Computed properties of Cs2CdSnTeSe3 (Cm)

Cs2CdSnTeSe3 was built from Cs2ZnSnTe4 (I-42m; itself a constructed crystal) by replacing 75% of the Te by Se in an ordered pattern, then replacing Zn by Cd.

HSE06: hybrid DFT (our DFT code), gave the structure
r2SCAN: meta-GGA DFT (our DFT code), relaxed for itself
MACE-MPA-0: machine-learned potential, relaxed for itself

Computing times, on virtual CPUs of a shared AMD EPYC server
Method | k-points | One run
HSE06 (our DFT code) | 7×7×7 | 1.9 min on 16 CPUs
HSE06 (VASP) | 3×3×3 | not given
r2SCAN (our DFT code) | 7×7×7 | 4.2 min on 4 CPUs
r2SCAN (our DFT code, second run) | 7×7×7 | 2.3 min on 2 CPUs
TASK (GPAW) | 7×7×7 | not given
PBE0 (VASP) | 3×3×3 | not given
MACE-MPA-0 | n/a | under 1 s on 1 CPU
One run is the wall time to compute the 8-atom cell from scratch, at fixed geometry with those k-points, plus any analysis of its bands, orbitals and charges, which differs between methods. Semilocal runs correct the energies, forces and stresses of HSE06 (VASP) and PBE0 (VASP) for a coarse k-mesh, and a single run's time leaves them out.

Spin-orbit coupling is left out of the properties listed below, though the crystal holds Te.

{"space_group": "Cm (No. 8)", "abc_angstrom": [7.306, 12.898, 7.169], "angles": [90, 120.55, 90], "sites": [["Cd", "2a", 0.0024, 0, 0.0111], ["Sn", "2a", 0.5091, 0, 0.0056], ["Se", "4b", 0.2368, 0.3499, 0.0056], ["Te", "2a", 0.0957, 0, 0.6652], ["Se", "2a", 0.4262, 0, 0.3125], ["Cs", "4b", 0.2465, 0.2528, 0.4972]]}

Property | Method and value
Band gap (eV) | HSE06 gives 2.51, r2SCAN gives 1.97
Formation energy (eV/atom) | HSE06 gives −0.900, r2SCAN gives −0.959, MACE-MPA-0 gives −0.798
Volume per atom (Å³) | HSE06 gives 36.36, r2SCAN gives 35.86, MACE-MPA-0 gives 38.00
Bulk modulus (GPa) | MACE-MPA-0 gives 14

In HSE06 the gap is direct; the valence edge is mainly Se p and Te p. PBE0 typically makes a semiconductor's gap 0.5 eV too wide. The hybrid PBE0 in the program VASP disagrees on the band gap, giving 3.16 eV.

At 0 K, MACE-MPA-0 finds no imaginary vibration in a supercell of 64 atoms.